Relaxed surfaces of Zr2B3Ag (R3m)

Miller indices refer to the conventional cell with roughly a = 3.2 Å, c = 52.6 Å. A slab's termination, or an adsorbate's site, needn't be the most stable one. Unless it was free, the lattice is the bulk crystal's, which may come from another functional.

A (0001) slab (2 Ag, 6 B and 4 Zr atoms), relaxed in r2SCAN:
12
Lattice="3.1704 0 0 -1.5852 2.7456 0 0 0 30.3057" pbc="T T F"
Ag 0 0 7.544
Zr 0 1.83 9.874
B 0 0 11.593
B 1.585 0.915 11.589
Zr 0 1.83 13.369
B 0 0 15.147
B 1.585 0.915 15.147
Zr 0 1.83 16.926
B 0 0 18.701
B 1.585 0.915 18.706
Zr 0 1.83 20.42
Ag 0 0 22.751
